Relaxed point defects in Ca2Al2Sn2O9 (Pbcn)

Each is one defect in a periodic cell, named by the atoms that it adds and removes. Nearby atoms may have rearranged, and its site needn't be the most stable one. Unless it was free, the lattice is the bulk crystal's, which may come from another functional.

One interstitial Sn atom (Al16Ca16O72Sn17, charge +4), loosely relaxed in r2SCAN:
121
Lattice="8.9948 -5.5003 0 8.9948 5.5003 0 0 0 14.9142" pbc="T T T"
Al 2.991 1.108 0.35
Al 10.339 -1.653 0.435
Al 12.065 1.056 0.402
Al 10.441 3.835 0.396
O 4.563 1.652 0.917
O 10.977 -3.148 1.076
O 2.489 -0.399 1.058
O 11.39 -0.398 1.086
O 13.619 1.465 1.09
O 11.061 2.348 1.061
O 8.901 4.273 1.095
O 8.824 -1.166 1.202
O 7.528 -3.78 1.34
O 5.96 -1.089 1.269
O 7.586 1.766 1.28
O 14.98 -1.103 1.379
Sn 5.942 0.786 1.961
Ca 9.575 -4.717 2.117
Ca 3.902 -2.025 2.103
Ca 12.823 -1.929 2.107
Ca 9.645 0.824 2.215
Sn 14.894 0.735 2.441
Sn 7.589 -2.029 2.497
Sn 7.657 3.542 2.461
O 5.976 -2.916 3.367
O 16.455 -0.189 3.42
O 7.348 -0.047 3.446
O 5.991 2.435 3.387
O 13.478 -0.156 3.707
O 4.626 -0.003 3.734
O 8.967 -2.879 3.765
O 8.962 2.578 3.754
O 1.46 -0.227 3.986
O 12.008 2.546 4.033
O 12.02 -2.939 4.063
O 10.437 -0.164 4.152
Sn 6.136 0.942 4.775
Sn 2.97 0.724 4.915
Sn 10.398 3.468 4.937
Sn 10.402 -2.032 4.971
Sn 12.104 0.726 4.965
Ca 8.403 -4.798 5.311
Ca 5.014 -2.223 5.297
Ca 14.023 -1.784 5.319
Ca 8.817 0.689 5.744
O 3.031 -1.03 6.037
O 10.501 -3.821 6.086
O 11.994 -1.062 6.122
O 4.574 1.298 6.15
O 10.664 1.778 6.18
O 6.994 2.165 6.159
O 6.902 -3.259 6.35
O 6.595 -0.488 6.256
O 9.165 -1.405 6.446
O 15.59 -0.526 6.376
O 13.398 1.355 6.359
O 9.166 4.153 6.36
Al 7.606 -1.85 7.035
Al 7.607 3.659 6.976
Al 14.937 0.939 7.057
Al 5.571 0.459 7.398
Al 3.059 -0.965 7.819
Al 10.39 -3.725 7.874
Al 12.097 -1.02 7.91
Al 10.53 1.785 7.959
O 4.786 -0.985 8.2
O 8.898 1.339 8.399
O 8.813 -4.156 8.451
O 11.057 -2.276 8.543
O 13.662 -1.494 8.5
O 2.454 0.515 8.465
O 11.481 0.461 8.572
O 11.228 3.236 8.599
O 7.541 3.766 8.741
O 7.469 -1.652 8.777
O 14.952 1.047 8.808
O 6.024 1.13 8.903
Ca 9.605 -0.741 9.628
Ca 9.583 4.792 9.599
Ca 12.923 1.902 9.728
Ca 3.876 2.048 9.709
Sn 7.59 -3.48 9.917
Sn 14.911 -0.762 9.929
Sn 7.663 2.051 9.921
Sn 5.95 -0.683 10.046
O 5.93 -2.551 10.773
O 7.59 0.222 10.842
O 16.522 0.193 10.797
O 6.052 2.952 10.873
O 9.067 2.924 11.123
O 8.974 -2.584 11.153
O 13.523 0.124 11.193
O 4.5 0.165 11.173
O 11.981 -2.532 11.545
O 1.512 0.222 11.467
O 10.533 0.204 11.496
O 12.028 2.955 11.51
Sn 10.372 -3.475 12.422
Sn 3.081 -0.727 12.42
Sn 10.435 2.028 12.406
Sn 12.099 -0.726 12.462
Ca 8.464 -0.737 12.721
Ca 14.096 1.969 12.74
Ca 8.403 4.756 12.706
Ca 5.081 2.035 12.774
O 3.012 1.065 13.514
O 10.46 3.821 13.54
O 10.423 -1.687 13.581
O 12.046 1.067 13.554
O 9.154 -4.259 13.83
O 7.004 -2.312 13.782
O 4.375 -1.491 13.773
O 9.177 1.265 13.775
O 6.965 3.223 13.815
O 13.341 -1.469 13.873
O 15.539 0.447 13.859
O 6.556 0.47 13.907
Al 5.934 -1.082 14.378
Al 7.653 1.755 14.391
Al 7.601 -3.801 14.464
Al 14.911 -1.041 14.491

One interstitial Sn atom (Al16Ca16O72Sn17, charge +2), loosely relaxed in r2SCAN:
121
Lattice="8.9948 -5.5003 0 8.9948 5.5003 0 0 0 14.9142" pbc="T T T"
Al 12.135 1.056 0.169
Al 10.418 -1.71 0.34
Al 3.014 1.049 0.36
Al 10.397 3.791 0.358
O 11.542 -0.463 0.891
O 11.216 2.368 0.918
O 11.008 -3.177 1.049
O 8.819 -1.304 1.032
O 2.389 -0.419 1.04
O 4.562 1.46 1.049
O 8.858 4.16 1.1
O 13.527 1.424 1.202
O 7.379 1.686 1.244
O 7.5 -3.827 1.332
O 14.936 -1.06 1.342
O 5.957 -1.043 1.31
Sn 9.05 0.633 1.938
Ca 12.903 -2.092 2.123
Ca 3.908 -1.859 2.111
Ca 9.587 -4.765 2.158
Sn 7.543 -2.094 2.463
Sn 5.777 0.734 2.45
Sn 14.897 0.714 2.499
Sn 7.577 3.509 2.488
Ca 11.658 0.942 2.666
O 7.511 -0.161 3.265
O 5.95 -2.939 3.389
O 16.475 -0.184 3.408
O 5.97 2.544 3.353
O 8.986 -2.867 3.704
O 4.474 -0.166 3.724
O 13.412 -0.071 3.79
O 8.928 2.646 3.794
O 11.978 -2.94 4.057
O 1.498 -0.193 4.052
O 10.561 -0.17 4.228
O 11.994 2.534 4.179
Sn 10.392 -2.034 5.012
Sn 3.074 0.74 5.001
Sn 10.361 3.521 5.03
Ca 8.391 -4.741 5.305
Ca 5.077 -1.984 5.329
Ca 14.082 -2.008 5.294
Ca 8.402 0.771 5.301
Sn 12.076 0.741 5.386
O 10.445 -3.806 6.113
O 3.008 -1.046 6.113
O 12.07 -1.115 6.213
O 10.419 1.733 6.19
O 6.56 -0.429 6.336
O 4.366 1.48 6.335
O 6.958 -3.183 6.355
O 9.135 -1.251 6.363
O 15.509 -0.431 6.378
O 6.938 2.319 6.371
O 9.106 4.273 6.393
O 13.376 1.591 6.569
Al 7.583 -1.696 7.015
Al 5.909 1.043 7.016
Al 7.554 3.805 7.039
Al 14.962 1.062 7.075
Al 10.379 -3.81 7.896
Al 3.067 -1.047 7.893
Al 12.068 -1.093 7.988
Al 10.358 1.717 7.968
O 8.82 -4.262 8.512
O 4.634 -1.481 8.502
O 2.43 0.436 8.521
O 11.419 0.431 8.518
O 11 -2.336 8.573
O 13.624 -1.525 8.587
O 8.809 1.245 8.554
O 11.027 3.197 8.552
O 7.517 -1.707 8.778
O 5.94 1.046 8.783
O 14.976 1.038 8.826
O 7.513 3.797 8.806
Ca 9.533 -0.771 9.608
Ca 3.888 1.95 9.618
Ca 12.911 1.994 9.57
Ca 9.564 4.738 9.615
Sn 7.588 -3.495 9.912
Sn 14.895 -0.753 9.939
Sn 5.879 -0.739 9.902
Sn 7.552 2.003 9.927
O 5.991 -2.551 10.811
O 7.467 0.181 10.83
O 16.473 0.2 10.862
O 5.979 2.93 10.856
O 13.475 0.147 11.131
O 8.967 -2.606 11.164
O 4.48 0.137 11.161
O 8.949 2.899 11.164
O 11.96 2.954 11.445
O 11.972 -2.588 11.485
O 1.471 0.184 11.491
O 10.448 0.179 11.478
Sn 12.076 -0.757 12.338
Sn 10.36 -3.503 12.395
Sn 3.077 -0.752 12.39
Sn 10.363 2.018 12.354
Ca 14.116 1.998 12.634
Ca 8.376 -0.773 12.682
Ca 5.03 1.998 12.698
Ca 8.378 4.75 12.712
O 12.059 1.071 13.38
O 10.424 -1.703 13.502
O 3.002 1.042 13.52
O 10.422 3.795 13.508
O 9.115 -4.245 13.818
O 6.94 -2.302 13.827
O 4.329 -1.514 13.8
O 13.318 -1.465 13.779
O 6.506 0.442 13.776
O 9.122 1.269 13.81
O 6.908 3.224 13.79
O 15.481 0.467 13.851
Al 5.88 -1.043 14.428
Al 7.533 1.728 14.351
Al 7.563 -3.795 14.457
Al 14.862 -1.036 14.458

One interstitial Sn atom (Al16Ca16O72Sn17, charge +3, atomic moments summing to 0.8 μB), loosely relaxed in r2SCAN:
121
Lattice="8.9948 -5.5003 0 8.9948 5.5003 0 0 0 14.9142" pbc="T T T"
Al 2.989 1.082 0.338
Al 10.356 -1.678 0.415
Al 12.043 1.042 0.413
Al 10.426 3.818 0.401
O 4.573 1.626 0.855
O 10.987 -3.17 1.066
O 8.813 -1.224 1.099
O 2.481 -0.418 1.053
O 11.385 -0.421 1.095
O 13.598 1.46 1.086
O 11.029 2.326 1.069
O 8.886 4.271 1.087
O 5.904 -1.123 1.21
O 7.516 -3.807 1.313
O 14.967 -1.078 1.347
O 7.578 1.756 1.252
Sn 5.929 0.749 1.935
Ca 9.568 -4.727 2.121
Ca 3.892 -2.039 2.112
Ca 12.844 -1.957 2.096
Ca 9.586 0.772 2.233
Sn 7.58 -2.055 2.44
Sn 14.873 0.726 2.441
Sn 7.627 3.526 2.444
O 7.375 -0.154 3.244
O 5.939 2.493 3.287
O 5.964 -2.933 3.354
O 16.447 -0.193 3.405
O 8.964 -2.895 3.738
O 13.458 -0.166 3.711
O 4.628 -0.001 3.685
O 8.938 2.589 3.757
O 11.998 -2.929 4.045
O 1.46 -0.227 3.996
O 11.994 2.543 4.041
O 10.397 -0.154 4.196
Sn 6.255 0.945 4.719
Sn 3 0.724 4.901
Sn 10.381 3.465 4.95
Sn 10.381 -2.039 4.967
Sn 12.089 0.727 4.978
Ca 8.397 -4.82 5.302
Ca 5.039 -2.187 5.303
Ca 14.006 -1.837 5.308
Ca 8.764 0.694 5.906
O 3.024 -1.03 6.034
O 10.497 -3.828 6.077
O 12.008 -1.061 6.133
O 4.567 1.309 6.106
O 10.655 1.788 6.204
O 6.632 -0.533 6.325
O 6.916 -3.286 6.353
O 15.558 -0.543 6.39
O 13.394 1.381 6.357
O 9.121 4.125 6.374
O 9.186 -1.445 6.49
O 6.889 2.12 6.539
Al 7.606 -1.877 7.057
Al 14.924 0.936 7.055
Al 7.573 3.677 7.064
Al 5.732 0.665 7.344
Al 3.121 -0.907 7.81
Al 10.383 -3.701 7.86
Al 12.111 -1.014 7.919
Al 10.573 1.821 7.982
O 4.838 -0.845 8.189
O 8.815 -4.143 8.466
O 13.667 -1.489 8.537
O 2.432 0.533 8.468
O 8.953 1.366 8.468
O 11.065 -2.266 8.551
O 11.513 0.478 8.579
O 11.297 3.273 8.594
O 7.495 -1.66 8.802
O 14.954 1.048 8.81
O 7.566 3.819 8.822
O 6.043 1.179 8.966
Ca 9.612 -0.729 9.629
Ca 9.61 4.813 9.586
Ca 12.948 1.92 9.73
Ca 3.877 2.036 9.695
Sn 7.589 -3.462 9.927
Sn 5.95 -0.659 10.013
Sn 14.919 -0.747 9.957
Sn 7.668 2.064 9.963
O 5.921 -2.528 10.768
O 16.516 0.231 10.832
O 7.599 0.219 10.856
O 6.071 2.987 10.929
O 9.081 2.94 11.144
O 8.986 -2.576 11.159
O 13.517 0.141 11.199
O 4.496 0.168 11.172
O 11.988 -2.535 11.531
O 1.506 0.218 11.461
O 10.538 0.206 11.495
O 12.023 2.947 11.505
Sn 10.379 -3.478 12.411
Sn 3.077 -0.729 12.401
Sn 10.441 2.025 12.415
Sn 12.101 -0.731 12.455
Ca 8.466 -0.746 12.73
Ca 14.088 1.968 12.733
Ca 8.407 4.752 12.706
Ca 5.072 2.025 12.778
O 3 1.056 13.503
O 10.462 3.817 13.544
O 10.445 -1.694 13.563
O 12.04 1.059 13.561
O 6.986 -2.329 13.745
O 4.365 -1.497 13.739
O 9.154 -4.254 13.816
O 15.539 0.442 13.829
O 9.177 1.259 13.767
O 6.963 3.216 13.807
O 13.342 -1.474 13.858
O 6.564 0.454 13.868
Al 5.922 -1.092 14.344
Al 7.596 -3.806 14.442
Al 7.648 1.743 14.378
Al 14.91 -1.04 14.473

One interstitial Sn atom (Al16Ca16O72Sn17, charge +1, atomic moments summing to 0.7 μB), loosely relaxed in r2SCAN:
121
Lattice="8.9948 -5.5003 0 8.9948 5.5003 0 0 0 14.9142" pbc="T T T"
Al 12.134 1.059 0.17
Al 10.418 -1.704 0.34
Al 3.015 1.054 0.359
Al 10.401 3.796 0.355
O 11.55 -0.465 0.887
O 11.218 2.374 0.914
O 11.006 -3.175 1.045
O 8.816 -1.296 1.006
O 2.395 -0.416 1.037
O 4.567 1.471 1.027
O 8.857 4.166 1.076
O 13.53 1.429 1.185
O 7.379 1.681 1.229
O 7.503 -3.832 1.319
O 14.938 -1.065 1.324
O 5.952 -1.042 1.299
Sn 9.045 0.637 1.948
Ca 12.913 -2.089 2.122
Ca 3.918 -1.866 2.111
Ca 9.579 -4.767 2.156
Sn 7.547 -2.094 2.469
Sn 5.769 0.738 2.453
Sn 14.898 0.711 2.499
Sn 7.581 3.51 2.485
Ca 11.657 0.94 2.673
O 7.518 -0.146 3.269
O 5.953 2.558 3.347
O 5.933 -2.934 3.387
O 16.495 -0.179 3.404
O 8.989 -2.891 3.71
O 4.466 -0.178 3.73
O 13.41 -0.091 3.783
O 8.926 2.632 3.798
O 11.992 -2.932 4.063
O 1.483 -0.182 4.06
O 10.538 -0.166 4.235
O 12.005 2.548 4.174
Sn 10.386 -2.033 5.011
Sn 3.074 0.742 5.002
Sn 10.357 3.522 5.027
Ca 8.4 -4.743 5.305
Ca 5.067 -1.987 5.328
Ca 14.071 -2.012 5.29
Ca 8.414 0.766 5.305
Sn 12.085 0.743 5.392
O 10.446 -3.809 6.126
O 3.006 -1.047 6.124
O 12.067 -1.122 6.225
O 10.419 1.734 6.203
O 6.557 -0.432 6.341
O 6.96 -3.185 6.358
O 9.139 -1.25 6.389
O 15.502 -0.431 6.382
O 4.362 1.483 6.356
O 6.939 2.318 6.373
O 9.107 4.277 6.411
O 13.37 1.603 6.608
Al 7.581 -1.697 7.018
Al 5.909 1.043 7.016
Al 7.551 3.807 7.038
Al 14.962 1.065 7.079
Al 10.381 -3.811 7.903
Al 3.064 -1.049 7.898
Al 12.063 -1.096 7.993
Al 10.36 1.714 7.973
O 8.822 -4.261 8.522
O 4.631 -1.479 8.513
O 2.428 0.432 8.535
O 11.414 0.425 8.535
O 11.001 -2.341 8.59
O 13.62 -1.524 8.598
O 8.811 1.245 8.561
O 11.028 3.194 8.565
O 7.511 -1.708 8.781
O 5.945 1.047 8.784
O 14.983 1.036 8.831
O 7.508 3.796 8.807
Ca 9.528 -0.772 9.604
Ca 3.893 1.948 9.615
Ca 12.917 1.992 9.561
Ca 9.559 4.737 9.611
Sn 7.588 -3.496 9.919
Sn 14.896 -0.754 9.944
Sn 5.88 -0.74 9.906
Sn 7.552 2.003 9.93
O 5.988 -2.554 10.813
O 7.471 0.178 10.833
O 16.478 0.195 10.865
O 5.977 2.926 10.858
O 13.476 0.153 11.13
O 8.968 -2.601 11.164
O 4.481 0.144 11.16
O 8.951 2.905 11.16
O 11.965 2.95 11.439
O 11.976 -2.59 11.48
O 1.469 0.182 11.484
O 10.446 0.177 11.472
Sn 12.076 -0.757 12.333
Sn 10.365 2.018 12.348
Sn 10.362 -3.503 12.391
Sn 3.078 -0.752 12.384
Ca 14.111 1.998 12.637
Ca 8.381 -0.772 12.688
Ca 5.027 1.997 12.701
Ca 8.384 4.75 12.716
O 12.055 1.071 13.379
O 10.43 -1.702 13.499
O 2.999 1.043 13.517
O 10.428 3.796 13.503
O 9.113 -4.244 13.808
O 6.937 -2.305 13.812
O 4.332 -1.514 13.788
O 13.323 -1.466 13.765
O 6.508 0.438 13.761
O 15.485 0.464 13.833
O 9.117 1.27 13.792
O 6.908 3.219 13.772
Al 7.532 1.725 14.345
Al 5.882 -1.044 14.424
Al 14.866 -1.038 14.448
Al 7.562 -3.796 14.451

O in place of one Ca atom (Al16Ca15O73Sn16, charge -2), loosely relaxed in r2SCAN:
120
Lattice="8.9948 -5.5003 0 8.9948 5.5003 0 0 0 14.9142" pbc="T T T"
Al 10.4 -1.695 0.417
Al 12.026 1.103 0.441
Al 10.339 3.82 0.422
Al 3.014 1.031 0.474
O 2.571 -0.57 0.863
O 8.7 4.113 0.876
O 11.127 -3.106 1.028
O 8.837 -1.288 1.057
O 11.411 -0.401 1.052
O 4.608 1.428 1.111
O 13.554 1.571 1.117
O 10.931 2.309 1.078
O 14.883 -1.034 1.313
O 7.533 1.676 1.325
O 7.441 -3.827 1.379
O 5.938 -1.088 1.36
Ca 12.877 -2.02 2.129
Ca 3.815 -1.88 2.242
Ca 9.556 0.724 2.175
Sn 5.962 0.73 2.438
Sn 14.837 0.756 2.449
Sn 7.626 -2.083 2.475
Sn 7.626 3.53 2.453
O 7.554 -0.222 3.344
O 6.016 2.549 3.34
O 6.011 -2.966 3.455
O 16.179 -0.339 3.54
O 2.297 -0.118 3.484
O 13.398 -0.099 3.697
O 8.933 2.512 3.741
O 0.884 -0.428 3.819
O 8.942 -2.773 3.867
O 4.733 -0.099 3.859
O 12.095 -2.823 4.134
O 10.472 -0.157 4.104
O 11.94 2.587 4.105
Sn 10.421 -1.988 4.993
Sn 3.256 0.836 4.99
Sn 12.079 0.765 4.995
Sn 10.311 3.461 4.991
Ca 8.341 -4.671 5.092
Ca 14.179 -1.885 5.168
Ca 8.393 0.719 5.243
Ca 5.117 -1.966 5.289
O 10.479 -3.851 6.039
O 2.987 -0.989 6.065
O 12.071 -1.01 6.125
O 10.415 1.7 6.14
O 6.951 -3.158 6.412
O 9.187 -1.261 6.449
O 6.582 -0.408 6.416
O 15.515 -0.416 6.431
O 13.355 1.53 6.379
O 4.412 1.573 6.439
O 7.012 2.339 6.391
O 9.139 4.296 6.404
Al 7.612 -1.685 7.048
Al 5.967 1.097 7.046
Al 14.906 1.083 7.043
Al 7.592 3.845 7.044
Al 10.396 -3.82 7.824
Al 3.067 -1.047 7.842
Al 12.091 -1.053 7.883
Al 10.393 1.689 7.904
O 11.048 -2.337 8.483
O 4.619 -1.476 8.526
O 2.436 0.431 8.505
O 11.446 0.43 8.537
O 11.042 3.185 8.511
O 8.865 -4.23 8.554
O 13.612 -1.489 8.604
O 8.864 1.247 8.6
O 7.528 -1.69 8.821
O 5.971 1.066 8.819
O 14.947 1.064 8.819
O 7.532 3.809 8.821
Ca 9.601 -0.78 9.626
Ca 3.88 1.983 9.616
Ca 12.889 2.003 9.631
Ca 9.599 4.749 9.631
Sn 7.598 -3.486 9.937
Sn 5.878 -0.733 9.93
Sn 14.891 -0.731 9.952
Sn 7.59 2.018 9.956
O 5.991 -2.555 10.847
O 7.472 0.191 10.868
O 16.489 0.199 10.866
O 5.99 2.944 10.868
O 8.995 -2.591 11.172
O 4.474 0.158 11.16
O 13.492 0.167 11.19
O 8.99 2.915 11.176
O 11.972 -2.535 11.491
O 1.509 0.206 11.498
O 10.505 0.208 11.487
O 11.969 2.962 11.484
Sn 10.401 -3.483 12.441
Sn 12.078 -0.72 12.438
Sn 10.394 2.019 12.423
Sn 3.083 -0.734 12.458
Ca 8.372 -0.771 12.762
Ca 5.076 1.973 12.765
Ca 14.121 1.98 12.762
Ca 8.393 4.741 12.781
O 10.439 -1.675 13.542
O 10.441 3.788 13.534
O 3.025 1.063 13.564
O 12.022 1.074 13.566
O 4.431 -1.516 13.706
O 9.117 -4.244 13.767
O 13.352 -1.482 13.78
O 9.103 1.251 13.758
O 6.89 3.157 13.789
O 6.971 -2.342 13.871
O 6.548 0.419 13.862
O 15.551 0.43 13.852
Al 7.616 -3.829 14.547
Al 5.914 -1.077 14.506
Al 14.895 -1.057 14.472
Al 7.585 1.714 14.478

O in place of one Ca atom (Al16Ca15O73Sn16, charge -4), loosely relaxed in r2SCAN:
120
Lattice="8.9948 -5.5003 0 8.9948 5.5003 0 0 0 14.9142" pbc="T T T"
O 8.496 3.582 0.088
Al 10.371 -1.652 0.428
Al 2.989 1.065 0.481
Al 11.964 1.164 0.472
Al 10.138 3.942 0.656
O 2.553 -0.522 0.902
O 11.082 -3.076 1.044
O 8.8 -1.246 1.051
O 11.361 -0.353 1.077
O 4.575 1.469 1.12
O 13.524 1.583 1.128
O 10.891 2.371 1.142
O 14.904 -1.026 1.278
O 7.462 -3.835 1.43
O 5.919 -1.053 1.367
O 7.501 1.673 1.365
Ca 12.859 -2.004 2.131
O 9.251 4.631 2.132
Ca 3.783 -1.871 2.231
Ca 9.534 0.756 2.226
Sn 5.921 0.762 2.448
Sn 7.617 3.541 2.389
Sn 7.567 -2.01 2.458
Sn 14.776 0.748 2.474
O 6.001 2.567 3.335
O 5.975 -2.937 3.41
O 7.508 -0.19 3.387
O 15.992 -0.392 3.627
O 9 -2.659 3.746
O 13.314 -0.134 3.659
O 4.651 -0.119 3.812
O 8.963 2.516 3.837
Ca 8.944 -4.87 3.852
O 1.918 -0.332 4.022
O 12.039 -2.913 4.094
O 10.469 -0.162 4.147
O 12.025 2.538 4.115
Sn 10.425 -2.005 5.027
Sn 12.091 0.741 5.032
Sn 3.242 0.766 5.039
Sn 10.414 3.466 4.969
Ca 14.222 -1.864 5.151
Ca 5.153 -1.999 5.305
Ca 8.428 0.741 5.281
O 10.491 -3.83 6.054
O 12.084 -1.054 6.13
O 3.177 -1.047 6.186
O 10.48 1.702 6.169
O 9.205 4.306 6.323
O 6.912 -3.103 6.443
O 6.594 -0.388 6.434
O 13.394 1.473 6.389
O 4.452 1.606 6.402
O 7.076 2.334 6.412
O 9.192 -1.249 6.461
O 15.444 -0.502 6.52
Al 5.989 1.123 7.046
Al 14.981 1.064 7.021
Al 7.665 3.875 6.998
Al 7.618 -1.675 7.066
Al 10.378 -3.831 7.82
Al 3.106 -1.063 7.925
Al 12.1 -1.071 7.89
Al 10.421 1.69 7.926
O 11.04 -2.345 8.49
O 2.445 0.435 8.513
O 11.465 0.417 8.544
O 8.881 -4.237 8.613
O 4.627 -1.505 8.646
O 8.895 1.23 8.62
O 11.05 3.179 8.568
O 13.591 -1.496 8.661
O 7.552 -1.679 8.848
O 5.981 1.059 8.82
O 14.978 1.065 8.829
O 7.593 3.811 8.802
Ca 3.879 1.989 9.639
Ca 9.625 -0.782 9.661
Ca 12.916 1.972 9.666
Ca 9.608 4.765 9.679
Sn 7.606 -3.484 9.966
Sn 5.906 -0.722 9.973
Sn 14.919 -0.731 9.95
Sn 7.616 2.032 9.954
O 5.986 2.927 10.819
O 6.028 -2.546 10.898
O 7.493 0.213 10.882
O 16.507 0.189 10.892
O 8.993 -2.572 11.204
O 4.482 0.175 11.178
O 13.531 0.172 11.227
O 9.012 2.941 11.181
O 11.956 -2.501 11.504
O 1.536 0.257 11.499
O 10.55 0.268 11.48
O 12.028 2.98 11.498
Sn 10.386 -3.457 12.471
Sn 3.086 -0.71 12.498
Sn 12.071 -0.684 12.453
Sn 10.431 2.084 12.468
Ca 8.371 -0.692 12.804
Ca 5.049 1.942 12.758
Ca 14.118 2.039 12.811
Ca 8.418 4.687 12.878
O 10.408 -1.645 13.556
O 3.003 1.11 13.585
O 12.027 1.121 13.6
O 6.664 3.158 13.575
O 10.564 3.85 13.557
O 4.507 -1.417 13.704
O 9.114 1.254 13.702
O 9.11 -4.237 13.811
O 6.99 -2.301 13.925
O 13.242 -1.432 13.87
O 6.632 0.527 13.928
O 15.525 0.469 13.877
Al 14.849 -1.044 14.426
Al 5.975 -0.969 14.517
Al 7.692 1.992 14.484
Al 7.605 -3.809 14.578

O in place of one Ca atom (Al16Ca15O73Sn16, charge -1, atomic moments summing to 0.9 μB), loosely relaxed in r2SCAN:
120
Lattice="8.9948 -5.5003 0 8.9948 5.5003 0 0 0 14.9142" pbc="T T T"
Al 10.391 -1.704 0.418
Al 12.04 1.075 0.427
Al 10.355 3.815 0.447
Al 3.01 1.046 0.481
O 2.55 -0.538 0.979
O 8.75 4.139 0.966
O 11.104 -3.114 1.054
O 8.831 -1.276 1.059
O 11.402 -0.41 1.054
O 4.604 1.443 1.111
O 13.58 1.52 1.097
O 10.987 2.312 1.085
O 14.903 -1.057 1.32
O 7.522 1.668 1.328
O 7.452 -3.832 1.381
O 5.93 -1.091 1.359
Ca 12.872 -2.008 2.12
Ca 3.873 -1.985 2.2
Ca 9.562 0.726 2.154
Sn 5.935 0.72 2.429
Sn 14.866 0.734 2.442
Sn 7.6 3.506 2.449
Sn 7.633 -2.085 2.469
O 6.001 -2.972 3.438
O 7.513 -0.229 3.353
O 2.197 -0.125 3.365
O 6.009 2.527 3.36
O 16.22 -0.342 3.54
O 13.417 -0.112 3.691
O 8.946 2.52 3.732
O 4.643 -0.111 3.837
O 8.941 -2.785 3.856
O 0.944 -0.366 3.861
O 12.077 -2.846 4.112
O 10.478 -0.161 4.092
O 11.936 2.587 4.103
Sn 10.409 -1.993 4.983
Sn 12.094 0.749 4.982
Sn 3.273 0.867 5.012
Sn 10.297 3.388 5.012
Ca 8.29 -4.637 5.127
Ca 14.191 -1.884 5.184
Ca 8.382 0.705 5.236
Ca 5.117 -1.966 5.282
O 10.493 -3.863 6.027
O 2.957 -0.952 6.017
O 12.065 -1.024 6.111
O 10.409 1.667 6.147
O 9.125 4.326 6.331
O 6.924 -3.147 6.407
O 9.173 -1.274 6.429
O 6.579 -0.398 6.404
O 15.526 -0.396 6.427
O 13.344 1.534 6.367
O 4.433 1.596 6.443
O 7.029 2.35 6.384
Al 7.6 -1.68 7.049
Al 7.598 3.859 7.042
Al 5.987 1.11 7.054
Al 14.889 1.089 7.053
Al 10.393 -3.811 7.823
Al 3.068 -1.032 7.823
Al 12.096 -1.051 7.879
Al 10.394 1.681 7.916
O 8.855 -4.224 8.533
O 11.049 -2.332 8.476
O 4.621 -1.462 8.502
O 2.436 0.44 8.49
O 11.454 0.431 8.539
O 11.037 3.198 8.474
O 13.624 -1.484 8.587
O 8.866 1.246 8.606
O 7.525 -1.682 8.818
O 5.979 1.075 8.82
O 14.941 1.072 8.823
O 7.55 3.814 8.815
Ca 9.604 -0.781 9.639
Ca 3.884 1.988 9.617
Ca 12.889 2.013 9.639
Ca 9.607 4.755 9.643
Sn 7.599 -3.475 9.934
Sn 5.881 -0.726 9.927
Sn 14.887 -0.728 9.952
Sn 7.599 2.019 9.967
O 5.984 -2.549 10.842
O 7.472 0.193 10.873
O 16.491 0.204 10.854
O 5.999 2.952 10.866
O 9 -2.595 11.17
O 4.476 0.156 11.163
O 13.491 0.166 11.192
O 8.996 2.92 11.189
O 11.977 -2.544 11.501
O 1.515 0.207 11.508
O 10.503 0.21 11.5
O 11.964 2.965 11.494
Sn 10.399 -3.481 12.447
Sn 12.081 -0.726 12.437
Sn 10.392 2.022 12.438
Sn 3.091 -0.733 12.459
Ca 8.377 -0.772 12.759
Ca 5.075 1.977 12.762
Ca 14.121 1.98 12.761
Ca 8.396 4.745 12.778
O 10.442 -1.677 13.546
O 3.022 1.051 13.585
O 12.025 1.072 13.559
O 10.455 3.799 13.567
O 9.119 -4.241 13.775
O 4.4 -1.515 13.756
O 13.35 -1.482 13.795
O 9.114 1.255 13.787
O 6.906 3.162 13.807
O 6.96 -2.342 13.871
O 6.543 0.418 13.856
O 15.554 0.427 13.851
Al 7.615 -3.829 14.542
Al 5.91 -1.074 14.502
Al 14.897 -1.057 14.471
Al 7.58 1.704 14.476
